Relaxed structures: amorphous SiO2/HfO2 with an oxide layer of 75% Yb and 25% P

Each slab has the added oxide between SiO2 below and HfO2 above. Learned potentials melted, quenched and relaxed it. DFT then relaxed only its middle, for up to 12 steps.

A slab (Hf24O110P2Si24Yb6), relaxed in r2SCAN:
166
Lattice="10.5 0 0 0 10.5 0 0 0 29" pbc="T T F"
O 3.78 10.468 5.012
O 1.109 0.936 5.091
O 9.047 0.356 5.302
O 6.567 9.819 5.271
O 8.426 7.992 5.429
Si 2.573 0.771 5.772
Si 8.095 9.594 5.803
Si 10.237 1.318 5.926
O 10.096 2.97 5.936
O 6.473 6.124 5.928
Si 5.128 10.182 5.936
O 3.135 2.263 6.11
O 8.878 5.301 6.175
Si 7.968 6.648 6.285
O 5.051 3.951 6.456
O 5.435 1.147 6.618
O 4.681 8.892 6.822
Si 4.541 2.48 6.907
Si 9.962 4.317 6.899
Si 5.628 5.337 7.079
O 0.673 5.413 7.178
O 2.347 10.496 7.207
O 8.275 9.634 7.416
O 10.433 0.871 7.481
O 2.32 7.533 7.597
O 4.578 6.407 7.686
Si 3.906 7.888 7.835
O 7.896 7.128 7.854
Si 0.96 6.769 8.072
O 10.276 7.886 8.059
Si 1.273 0.52 8.312
O 9.624 3.639 8.345
O 6.603 4.826 8.277
Si 8.754 8.41 8.368
O 4.354 2.448 8.513
O 1.973 1.71 9.106
O 4.304 8.564 9.219
O 0.516 10.175 9.521
O 1.249 6.302 9.602
Si 3.212 2.582 9.663
Si 9.478 3.413 9.94
Si 6.995 4.877 9.878
O 8.485 8.605 9.906
O 2.522 4.017 9.986
O 7.878 3.514 10.239
O 10.101 1.999 10.405
O 7.93 6.041 10.432
Si 10.193 0.437 10.732
Si 1.449 5.075 10.653
O 10.394 4.469 10.804
Si 4.629 8.731 10.764
O 3.891 1.912 10.948
O 5.626 4.939 10.863
O 6.173 9.227 11.029
O 8.651 0.151 11.207
Si 7.803 9.241 11.219
O 3.407 9.685 11.244
O 4.365 7.281 11.436
Si 5.226 6.043 11.987
O 0.648 10.426 11.99
O 1.94 5.532 12.089
Si 2.245 9.986 12.332
Yb 8.62 6.186 12.415
Si 4.151 1.549 12.503
O 8.36 8.515 12.568
O 5.481 0.748 12.847
O 6.482 6.696 12.776
O 2.816 0.782 13.096
O 4.122 2.987 13.222
O 1.92 8.658 13.158
O 4.349 5.526 13.315
O 10.348 6.876 13.394
Yb 10.257 8.945 13.741
Yb 1.865 6.625 13.853
O 7.894 4.891 13.986
Si 4.195 4.16 14.248
O 7.744 2.177 14.421
Yb 6.38 0.432 14.685
Si 7.314 3.69 14.848
Yb 6.097 6.531 14.828
O 5.68 4.2 15.022
O 10.4 0.27 15.067
O 2.917 4.377 15.212
O 3.851 7.125 15.421
O 5.568 8.871 15.36
O 4.803 1.564 15.489
O 0.803 8.268 15.494
O 3.186 9.561 15.718
P 4.216 8.507 15.987
Hf 9.356 1.667 16.06
O 7.568 6.968 16.118
O 0.27 3.114 16.191
O 7.85 0.268 16.273
O 2.417 1.324 16.406
O 7.819 3.609 16.391
Hf 1.245 9.916 16.426
P 3.92 1.447 16.704
Hf 1.947 3.706 16.959
O 4.295 8.278 17.545
O 3.882 2.743 17.57
O 1.369 5.541 17.615
O 4.587 0.469 17.682
O 0.14 0.696 17.674
O 3.886 5.37 17.931
Hf 8.11 7.031 17.935
O 9.404 8.612 17.922
O 9.287 5.315 18.002
O 8.652 1.947 18.167
O 1.654 8.822 18.179
Hf 7.892 3.859 18.345
Hf 2.701 6.949 18.28
Yb 7.98 10.262 18.303
O 6.795 5.607 18.689
O 6.821 8.415 18.678
O 1.104 3.306 18.912
O 6.196 3.214 19.162
Hf 4.844 1.719 19.447
Hf 10.297 1.81 19.351
Hf 5.031 5.025 19.446
Hf 0.186 5.2 19.395
Hf 5.121 9.054 19.444
Hf 0.097 8.556 19.5
O 6.298 0.257 19.558
O 1.36 6.854 19.782
O 9.318 6.981 19.94
O 4.12 7.085 19.879
O 9.526 10.422 19.949
O 3.772 0.004 20.029
O 9.243 3.58 19.955
O 3.868 3.46 20.058
O 5.164 1.748 21.591
O 10.411 1.748 21.585
O 5.163 5.249 21.591
O 10.414 5.244 21.583
O 5.167 8.745 21.589
O 10.413 8.745 21.585
O 7.884 1.749 21.779
O 2.639 1.751 21.787
O 2.637 5.252 21.785
O 7.887 5.252 21.778
O 7.888 8.749 21.779
O 2.636 8.752 21.787
Hf 3.752 0.001 22.078
Hf 9.002 0.001 22.067
Hf 3.753 3.502 22.076
Hf 9.001 3.5 22.065
Hf 3.751 7.003 22.077
Hf 9.003 7 22.066
Hf 1.165 1.749 23.171
Hf 6.418 1.748 23.173
Hf 1.165 5.248 23.172
Hf 6.42 5.25 23.172
Hf 1.163 8.749 23.173
Hf 6.42 8.746 23.173
O 10.372 -0.001 23.54
O 5.125 3.502 23.548
O 10.371 3.5 23.539
O 5.125 7.004 23.547
O 10.371 7 23.54
O 5.126 10.499 23.548
O 2.312 0.001 23.602
O 2.313 3.5 23.599
O 7.566 3.5 23.591
O 2.311 7 23.6
O 7.568 6.998 23.596
O 7.568 10.498 23.594

A slab (Hf24O110P2Si24Yb6), relaxed in r2SCAN:
166
Lattice="10.5 0 0 0 10.5 0 0 0 29" pbc="T T F"
O 0.8 4.905 5.181
O 2.121 7.28 5.165
O 0.813 2.128 5.526
O 10.127 7.461 5.536
O 3.674 9.359 5.47
O 4.831 1.484 5.574
O 3.021 3.514 5.641
Si 0.868 6.426 5.748
O 6.137 9.443 5.805
Si 1.425 3.586 5.929
O 0.05 10.174 5.939
Si 4.831 10.38 6.048
Si 3.241 7.932 6.136
Si 4.372 2.923 6.33
O 5.405 4.219 6.314
O 4.287 6.705 6.321
Si 9.913 8.779 6.489
O 6.742 6.724 6.557
Si 0.687 0.964 6.676
O 8.355 8.876 6.719
Si 6.857 8.357 6.801
Si 5.452 5.758 6.928
O 2.126 0.716 7.418
O 1.055 6.288 7.367
O 1.073 3.748 7.504
O 4.603 10.493 7.641
O 2.691 8.242 7.654
O 10.264 1.556 7.9
O 4.023 2.496 7.873
O 0.096 8.623 7.951
Si 3.498 0.993 8.271
Si 1.317 7.613 8.257
O 6.269 8.581 8.287
O 5.309 5.519 8.534
Si 0.381 2.865 8.659
O 9.907 3.837 9.502
O 1.467 2.43 9.774
O 1.521 7.396 9.814
Si 6.615 8.896 9.784
O 6.754 0.007 9.888
O 3.403 0.795 9.872
O 7.97 8.017 9.974
Si 4.92 5.134 10.07
O 4.595 3.535 10.242
O 3.762 6.136 10.579
O 1.064 10.486 10.584
Si 2.087 1.27 10.715
O 9.546 6.022 10.732
O 9.006 0.703 10.816
Si 10.348 4.605 10.885
Si 2.219 6.475 10.937
O 1.417 5.081 10.968
O 5.614 8.47 10.989
Si 8.872 7.392 11.128
Si 7.416 0.747 11.162
O 6.782 2.223 11.287
O 6.07 4.976 11.366
Si 10.206 10.248 11.37
Si 5.584 3.312 11.547
O 9.888 8.64 11.519
O 10.065 3.708 12.162
O 2.143 1.722 12.267
O 2.108 7.363 12.303
Si 5.649 9.274 12.427
O 7.169 10.111 12.413
O 8.136 7.219 12.551
O 4.528 10.371 12.581
O 10.234 0.146 12.928
O 4.853 3.054 12.918
Yb 0.123 2.176 13.421
O 5.727 8.116 13.595
O 8.321 2.095 13.748
Yb 3.847 1.395 13.845
Yb 6.841 6.192 13.795
Yb 9.034 8.957 13.763
O 0.658 6.002 13.854
Si 1.662 7.361 13.861
O 0.711 8.58 14.431
P 7.283 2.373 14.8
O 2.896 7.174 14.832
O 6.026 1.552 14.87
O 1.496 1.162 14.96
O 1.025 3.795 15.039
O 7.037 3.929 14.982
O 9.337 4.856 15.136
P 0.317 5.182 15.106
O 8.318 7.343 15.092
O 4.256 10.219 15.26
O 9.197 10.182 15.444
Yb 4.527 8.173 15.494
O 6.056 6.713 15.837
Hf 0.773 10.103 15.989
O 3.472 2.088 16.237
O 8.047 2.111 16.204
O 0.762 6.002 16.295
Si 7.48 7.234 16.47
Hf 1.581 2.532 16.649
Hf 8.294 4.095 16.776
O 10.484 1.308 16.93
Hf 4.481 0.555 17.002
Hf 8.598 0.296 17.261
O 7.503 8.651 17.262
O 2.434 10.133 17.364
O 7.875 5.966 17.453
O 2.521 4.181 17.645
O 4.691 8.99 17.591
O 10.15 9.441 17.638
O 10.138 3.943 17.667
O 6.511 0.449 17.904
O 6.674 3.704 17.959
Hf 1.226 5.742 18.248
O 2.529 7.163 18.538
O 4.392 1.817 18.837
O 8.663 1.703 18.934
O 1.466 2.125 18.879
O 10.182 6.748 18.935
Hf 3.025 8.973 18.994
Hf 6.349 8.967 19.013
O 6.009 7.084 19.06
Hf 6.628 5.281 19.226
Hf 3.137 3.255 19.323
Yb 6.499 2.107 19.36
Hf 10.176 2.902 19.385
Hf 10.056 8.586 19.399
O 4.869 4.402 19.843
O 8.251 9.487 19.762
O 8.331 4.409 19.901
O 1.263 4.472 19.887
O 1.277 9.518 19.878
O 4.715 9.721 19.925
O 3.048 3.133 21.474
O 6.545 3.135 21.475
O 10.046 3.13 21.477
O 3.047 8.381 21.489
O 6.545 8.383 21.49
O 10.046 8.379 21.488
O 3.047 0.407 21.677
O 6.55 0.407 21.679
O 10.047 0.402 21.682
O 3.046 5.659 21.674
O 6.552 5.659 21.679
O 10.049 5.657 21.675
Hf 1.297 4.545 21.959
Hf 4.798 4.547 21.959
Hf 8.3 4.545 21.963
Hf 1.299 9.793 21.973
Hf 4.798 9.794 21.973
Hf 8.296 9.793 21.975
Hf 3.049 1.884 23.059
Hf 6.548 1.883 23.06
Hf 10.048 1.879 23.061
Hf 3.048 7.126 23.069
Hf 6.55 7.128 23.07
Hf 10.049 7.125 23.069
O 1.3 3.174 23.43
O 4.794 3.175 23.43
O 8.294 3.172 23.432
O 1.298 8.421 23.445
O 4.796 8.421 23.445
O 8.293 8.419 23.446
O 1.298 0.735 23.491
O 4.798 0.736 23.49
O 8.298 0.734 23.495
O 1.297 5.979 23.49
O 4.798 5.98 23.489
O 8.303 5.979 23.493

A slab (Hf24O110P2Si24Yb6), relaxed in r2SCAN:
166
Lattice="10.5 0 0 0 10.5 0 0 0 29" pbc="T T F"
O 8.537 1.519 5.087
O 7.627 9.33 5.123
O 7.318 6.586 5.189
O 9.685 7.836 5.319
O 0.241 3.421 5.429
O 8.149 4.062 5.362
O 1.026 5.926 5.593
Si 9.214 2.897 5.746
O 5.529 4.662 5.734
Si 7.677 0.293 5.817
Si 8.112 7.9 5.753
Si 7.079 5.138 5.923
O 2.837 4.144 5.981
Si 1.261 4.443 6.231
Si 0.442 7.311 6.172
O 6.146 0.677 6.251
O 1.574 8.473 6.438
Si 4.309 4.074 6.659
O 4.557 2.524 6.972
O 8.451 0.153 7.235
O 9.367 2.627 7.344
O 7.882 7.853 7.374
O 7.405 5.312 7.515
Si 5.653 1.527 7.57
O 10.353 6.924 7.622
O 3.285 7.091 7.735
Si 2.449 8.462 7.821
O 0.984 4.418 7.85
Si 8.473 1.536 8.104
O 4.376 4.827 8.094
O 7.002 2.208 8.174
O 3.362 9.729 8.169
Si 7.291 6.694 8.363
O 5.745 7.101 8.511
Si 4.351 6.326 8.67
O 5.1 0.781 8.908
O 1.433 8.474 9.076
Si 0.215 7.433 9.157
O 9.284 1.277 9.435
Si 0.608 4.53 9.397
Si 3.784 0.059 9.51
O 7.874 6.255 9.818
O 2.595 1.093 9.857
O 9.571 4.247 9.912
O 0.806 6.088 9.882
O 1.575 3.512 10.133
O 3.733 6.197 10.121
O 9.618 8.187 10.052
Si 8.724 5.289 10.83
Si 1.9 2.121 10.884
O 4.091 9.691 10.885
Si 9.456 1.23 11.012
O 0.486 1.541 11.441
Si 9.133 8.723 11.542
O 8.986 10.313 11.496
O 8.407 2.2 11.714
Si 3.718 6.319 11.71
O 7.594 4.56 11.862
O 9.527 6.125 11.947
O 2.949 2.525 12.025
O 2.788 7.689 11.991
O 7.703 8.201 11.987
O 5.189 6.411 12.226
O 2.708 5.172 12.329
Si 3.374 9.228 12.298
O 10.319 8.598 12.655
Si 8.117 3.273 12.838
O 2.276 10.224 12.807
Yb 7.082 6.559 12.92
Yb 0.884 6.835 12.938
Si 3.088 3.728 13.107
O 9.542 3.771 13.463
O 4.377 8.89 13.634
O 4.543 3.711 13.733
O 7.234 2.786 14.063
O 1.963 3.502 14.235
Yb 0.705 9.975 14.195
O 3.559 6.584 14.419
Si 9.603 4.781 14.732
O 0.429 5.691 14.686
O 8.241 5.735 14.692
P 4.451 7.757 14.718
O 5.973 7.407 14.768
O 1.341 8.125 14.775
Yb 5.601 3.013 15.321
O 9.271 10.287 15.462
O 0.954 1.27 15.552
Hf 2.186 2.791 16.034
Yb 1.949 6.499 16.016
O 9.607 3.916 16.085
O 4.034 8.194 16.147
O 3.904 1.82 16.237
O 5.899 4.865 16.262
Hf 7.143 6.455 16.285
O 8.402 8.153 16.445
Yb 9.645 1.759 16.582
O 3.085 4.594 16.556
P 8.916 9.53 16.765
O 7.89 10.415 17.474
O 10.232 9.669 17.643
O 0.807 2.943 17.684
O 0.636 6.107 17.735
O 5.835 2.784 17.815
O 8.289 5.881 17.75
O 5.843 6.758 17.875
Hf 4.615 4.705 17.956
O 5.231 9.981 18.035
O 8.662 2.825 18.126
Hf 4.383 1.335 18.235
Hf 9.695 4.539 18.242
Hf 4.354 8.164 18.279
O 3.388 6.237 18.649
O 2.409 8.503 18.7
O 2.499 0.786 18.818
O 3.439 3.19 18.842
Hf 0.988 9.859 19.299
Hf 1.541 6.581 19.417
Hf 6.919 9.959 19.44
Hf 1.634 2.633 19.494
Hf 7.167 2.825 19.49
Hf 7.173 6.39 19.528
O 7.901 8.224 19.479
O 0.627 4.59 19.838
O 5.677 4.738 19.763
O 8.331 4.656 19.847
O 7.942 1.057 19.861
O 5.432 1.233 19.942
O 0.293 1.155 19.953
O 0.296 8.087 19.986
O 5.356 8.192 19.973
O 1.46 2.888 21.576
O 6.708 2.893 21.555
O 1.459 6.392 21.578
O 6.706 6.397 21.557
O 1.46 9.895 21.577
O 6.705 9.903 21.553
O 4.179 2.895 21.759
O 9.433 2.889 21.763
O 4.176 6.396 21.755
O 9.433 6.393 21.766
O 4.176 9.896 21.757
O 9.432 9.892 21.761
Hf 5.296 1.146 22.038
Hf 5.294 4.646 22.038
Hf 5.293 8.147 22.036
Hf 0.051 1.141 22.058
Hf 0.048 4.641 22.06
Hf 0.049 8.144 22.06
Hf 7.956 2.891 23.144
Hf 7.956 6.394 23.145
Hf 7.956 9.895 23.142
Hf 2.715 2.892 23.157
Hf 2.715 6.394 23.158
Hf 2.715 9.894 23.158
O 1.42 1.145 23.535
O 6.663 1.15 23.514
O 1.418 4.643 23.535
O 6.663 4.648 23.512
O 1.419 8.145 23.535
O 6.663 8.153 23.507
O 3.864 1.143 23.575
O 9.106 1.14 23.576
O 3.862 4.645 23.573
O 9.102 4.641 23.576
O 3.863 8.143 23.574
O 9.103 8.144 23.578

A slab (Hf24O110P2Si24Yb6), relaxed in r2SCAN:
166
Lattice="10.5 0 0 0 10.5 0 0 0 29" pbc="T T F"
O 0.289 7.352 5.152
O 8.168 8.371 5.151
O 7.539 0.433 5.311
O 5.524 9.154 5.282
O 8.546 5.795 5.36
O 2.95 8.216 5.357
O 7.878 3.098 5.686
Si 9.219 7.242 5.685
Si 7.068 9.426 5.753
O 3.415 0.221 6.013
Si 4.06 9.236 6.012
O 9.895 1.526 6.08
O 10.325 4.081 6.057
Si 1.636 7.568 6.079
Si 8.265 1.59 6.188
O 1.94 2.366 6.206
Si 8.732 4.411 6.179
Si 0.412 2.685 6.622
O 2.099 6.208 6.852
Si 2.875 1.327 7.057
O 9.375 7.399 7.303
O 1.203 8.597 7.269
O 7.112 9.356 7.384
O 4.313 8.902 7.563
O 4.19 2.051 7.703
O 8.316 4.594 7.723
O 7.849 1.303 7.767
O 9.588 9.929 8.016
Si 10.303 8.498 8.066
O 1.874 0.763 8.247
O 0.317 2.795 8.251
O 5.764 4.244 8.252
O 3.12 4.274 8.277
Si 2.657 5.803 8.326
Si 8.041 10.284 8.352
Si 4.426 3.384 8.605
O 3.954 6.67 8.782
Si 7.232 4.499 8.894
Si 4.224 8.252 9.025
Si 1.056 1.76 9.252
O 1.414 5.906 9.375
O 7.309 5.945 9.631
O 10.482 8.128 9.599
O 5.625 8.508 9.763
O 2.954 8.856 9.857
O 7.676 10.017 9.912
O 7.595 3.393 10.021
O 10.474 1.073 10.237
O 4.539 2.956 10.198
O 2.064 2.501 10.302
Si 0.528 6.822 10.371
Si 6.72 9.034 10.811
O 9.69 6.122 10.928
Si 8.077 6.231 11.024
Si 3.35 2.657 11.257
Si 2.702 8.365 11.411
O 7.502 7.701 11.472
Si 7.873 3.445 11.637
O 1.438 7.345 11.579
Si 10.198 1.561 11.76
O 9.462 3.008 11.838
O 4.033 7.631 11.805
O 7.729 5.035 12.072
O 6.106 9.707 12.145
O 3.65 1.347 12.266
O 3.175 3.874 12.335
O 2.25 9.659 12.266
O 9.241 0.49 12.493
O 6.885 2.514 12.459
O 1.108 1.541 12.598
Si 2.324 0.557 13.018
O 5.026 5.318 13.213
Yb 5.837 0.966 13.303
Yb 5.387 7.412 13.285
P 3.94 4.351 13.635
Si 9.233 0.538 14.124
O 4.595 3.112 14.317
O 7.654 0.551 14.535
O 2.892 5.034 14.537
O 7.149 7.435 14.546
O 2.46 0.323 14.614
O 3.804 7.979 14.644
O 9.946 9.664 14.628
O 9.998 1.788 14.808
Hf 8.996 7.881 15.043
O 9.828 6.145 15.186
O 5.334 10.439 15.219
Yb 9.992 4.08 15.531
Hf 3.698 9.629 15.923
O 8.025 3.715 15.957
Yb 5.938 3.818 16.012
O 5.084 5.792 16.102
Hf 3.196 6.47 16.062
O 1.256 3.051 16.404
Hf 7.16 0.211 16.517
Yb 0.707 0.903 16.464
O 1.408 7.751 16.492
O 8.079 8.783 16.513
Yb 6.222 7.581 16.628
O 6.408 1.966 17.092
O 4.065 7.983 17.085
O 2.654 0.078 17.364
O 8.87 1.011 17.354
O 5.909 9.632 17.645
O 0.115 9.5 17.73
O 2.621 5.397 17.768
P 0.727 8.107 17.828
O 9.802 4.223 17.945
Hf 7.985 2.989 18.022
O 6.418 4.343 18.05
O 10.05 7.13 18.158
Hf 1.594 3.494 18.284
O 0.674 1.659 18.577
O 6.902 7.246 18.618
O 3.068 2.448 18.975
O 1.724 7.861 18.982
Hf 9.585 0.488 19.4
Hf 2.626 0.576 19.374
Hf 9.744 5.619 19.395
Hf 6.098 5.644 19.514
Hf 6.036 8.989 19.484
Hf 2.996 6.356 19.585
O 8.513 2.116 19.654
O 4.694 7.329 19.719
O 1.041 4.883 19.894
O 7.91 9.768 19.914
O 4.343 10.029 19.946
O 4.316 4.831 19.989
O 7.986 4.915 19.976
O 0.921 10.19 20.08
O 2.687 0.764 21.611
O 6.184 0.761 21.61
O 9.687 0.758 21.61
O 2.68 6.012 21.606
O 6.186 6.009 21.608
O 9.689 6.009 21.608
O 2.685 3.486 21.801
O 6.187 3.484 21.802
O 9.686 3.481 21.797
O 2.687 8.738 21.802
O 6.186 8.734 21.8
O 9.686 8.733 21.799
Hf 0.935 4.603 22.09
Hf 4.436 4.601 22.089
Hf 7.938 4.601 22.09
Hf 0.937 9.854 22.093
Hf 4.437 9.854 22.094
Hf 7.937 9.851 22.092
Hf 2.685 2.018 23.194
Hf 6.186 2.016 23.193
Hf 9.686 2.017 23.192
Hf 2.684 7.266 23.19
Hf 6.186 7.266 23.19
Hf 9.686 7.266 23.191
O 0.936 0.726 23.565
O 4.437 0.727 23.567
O 7.936 0.725 23.562
O 0.934 3.168 23.619
O 4.435 3.168 23.619
O 7.938 3.167 23.62
O 0.935 5.975 23.564
O 4.432 5.976 23.557
O 7.938 5.975 23.56
O 0.935 8.417 23.62
O 4.436 8.416 23.619
O 7.935 8.416 23.619

A slab (Hf24O110P2Si24Yb6), relaxed in r2SCAN:
166
Lattice="10.5 0 0 0 10.5 0 0 0 30" pbc="T T F"
O 8.62 4.161 5.481
O 0.747 5.16 5.638
O 5.714 4.137 5.673
O 2.702 7.331 5.766
O 5.277 7.773 5.952
O 3.892 2.138 6.1
O 7.341 6.293 6.09
Si 7.195 4.681 6.151
Si 10.064 4.243 6.3
O 3.81 9.864 6.278
O 3.202 4.806 6.389
Si 2.022 5.938 6.355
Si 4.367 3.67 6.523
Si 3.845 8.242 6.52
O 0.061 2.708 6.649
O 7.486 8.92 6.738
Si 6.628 7.547 6.806
O 9.301 0.423 6.919
Si 3.911 0.792 7.058
Si 8.727 9.537 7.57
O 7.202 4.192 7.689
O 1.394 6.51 7.738
O 9.757 8.275 7.652
Si 9.943 1.676 7.773
O 9.688 4.899 7.751
O 2.667 0.768 8.069
O 5.21 1.019 8.054
O 4.679 3.568 8.113
O 3.847 7.892 8.124
O 6.277 7.185 8.373
Si 0.535 7.675 8.458
Si 8.517 4.153 8.608
O 8.979 2.593 8.725
O 1.433 8.998 8.702
O 0.371 0.977 8.905
Si 5.148 2.332 9.041
O 8.257 10.079 9.02
Si 1.675 0.043 9.106
Si 4.896 7.31 9.231
O 6.565 2.515 9.798
O 0.095 7.036 9.881
O 8.245 4.941 9.959
O 4.299 5.977 9.991
O 4.062 2.306 10.25
O 5.049 8.349 10.496
O 2.314 0.106 10.571
Si 8.415 9.897 10.608
O 10.009 9.964 10.96
O 7.535 0.571 11.307
Si 7.103 2.122 11.293
O 7.946 8.481 11.301
Si 3.592 5.737 11.442
O 1.998 5.979 11.407
Si 0.455 6.536 11.377
Si 8.488 4.668 11.536
O 8.393 3.02 11.697
Si 4.227 2.645 11.826
O 9.968 5.327 11.841
Si 2.596 0.15 12.148
O 3.868 4.249 12.082
Si 4.815 8.408 12.113
O 5.78 2.361 12.25
O 0.362 7.834 12.361
Si 10.418 9.408 12.447
O 7.336 5.208 12.474
O 4.214 6.866 12.526
O 3.667 9.478 12.501
O 3.203 1.615 12.578
O 1.208 10.286 12.909
Si 7.757 8.558 12.961
O 6.111 8.834 12.976
O 9.036 9.606 13.304
O 8 7.439 14.033
Yb 7.502 5.538 14.496
O 0.908 1.967 14.915
Yb 3.598 5.796 14.966
O 1.439 5.87 14.987
O 9.503 5.177 15.331
O 5.622 5.804 15.326
O 9.066 1.336 15.601
O 0.532 10 15.604
P 0.029 0.96 15.664
O 3.844 3.801 15.67
P 0.339 5.608 15.992
O 7.168 3.907 16.221
Yb 2.218 2.779 16.496
Yb 9.088 3.329 16.6
O 0.64 4.299 16.805
Hf 5.376 4.436 16.905
O 3.256 0.893 16.988
O 0.122 6.758 16.959
O 3.798 5.954 17.067
O 0.475 1.276 17.18
Hf 1.959 9.987 17.166
O 2.632 8.405 18.018
O 5.18 2.877 18.391
O 8.994 2.756 18.621
O 2.027 2.725 18.696
O 5.745 5.386 18.708
O 8.791 5.422 18.811
Hf 3.713 6.811 18.88
O 5.522 7.931 18.887
O 8.786 7.972 18.892
O 1.797 0.188 19.03
O 9.007 0.242 18.966
O 5.352 0.252 18.968
Yb 7.16 1.433 19.098
O 1.844 5.964 19.065
Hf 10.453 6.666 19.058
Hf 3.73 1.518 19.162
Hf 0.112 1.518 19.295
Hf 7.178 6.843 19.351
O 0.33 8.278 20.248
Yb 1.961 4.226 20.347
Hf 5.407 4.138 20.376
Hf 8.883 4.118 20.384
Hf 5.413 9.348 20.412
Hf 8.916 9.381 20.413
O 7.122 3.027 20.463
O 3.61 8.221 20.523
Hf 1.998 9.34 20.536
O 3.825 2.918 20.59
O 0.087 2.997 20.59
O 3.875 5.548 20.667
O 10.449 5.562 20.816
O 7.162 8.247 20.786
O 0.153 0.25 20.93
O 7.183 0.218 20.861
O 3.623 0.262 20.866
O 7.163 5.532 20.9
O 1.908 4.36 22.52
O 5.406 4.366 22.517
O 8.915 4.36 22.52
O 1.911 9.61 22.527
O 5.41 9.614 22.525
O 8.919 9.609 22.528
O 1.907 1.637 22.723
O 5.408 1.639 22.717
O 8.911 1.636 22.721
O 1.909 6.888 22.721
O 5.411 6.892 22.713
O 8.911 6.889 22.717
Hf 0.16 0.524 23.014
Hf 3.657 0.526 23.01
Hf 7.158 0.527 23.009
Hf 0.16 5.775 23.005
Hf 3.66 5.778 23.001
Hf 7.159 5.779 23
Hf 1.907 3.115 24.108
Hf 5.407 3.115 24.102
Hf 8.909 3.113 24.106
Hf 1.91 8.361 24.112
Hf 5.412 8.362 24.107
Hf 8.913 8.36 24.111
O 0.157 1.967 24.536
O 3.658 1.969 24.532
O 7.156 1.969 24.53
O 0.158 4.409 24.481
O 3.657 4.41 24.476
O 7.156 4.409 24.472
O 0.159 7.214 24.533
O 3.664 7.215 24.529
O 7.16 7.216 24.528
O 0.163 9.656 24.49
O 3.659 9.658 24.484
O 7.161 9.658 24.481
